Relaxed surfaces of ZnHfN2 (Pna21)

Miller indices refer to the conventional cell with roughly a = 5.9 Å, b = 6.8 Å, c = 5.4 Å. A slab's termination, or an adsorbate's site, needn't be the most stable one. Unless it was free, the lattice is the bulk crystal's, which may come from another functional.

A (010) slab (8 Hf, 16 N and 8 Zn atoms), relaxed in r2SCAN:
32
Lattice="5.2881 0 0 0 5.9691 0 0 0 26.9171" pbc="T T F"
N 1.89 0.498 7.538
Hf 5.235 0.521 7.453
N 4.659 2.419 7.619
Zn 2.714 2.194 7.878
Zn 2.606 5.47 9.149
N 4.684 5.508 9.135
Hf 5.275 3.518 9.202
N 2.046 3.463 9.273
N 2.045 0.453 10.929
Zn 5.283 0.49 10.877
N 4.683 2.506 10.897
Hf 2.63 2.421 10.961
N 2.04 3.446 12.618
Zn 5.28 3.492 12.605
Hf 2.627 5.412 12.606
N 4.685 5.495 12.625
N 2.041 0.474 14.292
Hf 5.271 0.557 14.311
Zn 2.636 2.477 14.312
N 4.684 2.523 14.299
N 2.039 3.463 16.02
Hf 5.274 3.549 15.956
Zn 2.639 5.479 16.04
N 4.689 5.516 15.988
N 4.69 2.506 17.644
Hf 2.631 2.451 17.715
N 2.04 0.461 17.782
Zn 5.25 0.499 17.768
Zn 0.07 3.775 19.039
N 2.015 3.55 19.298
N 4.534 5.471 19.379
Hf 2.591 5.448 19.464
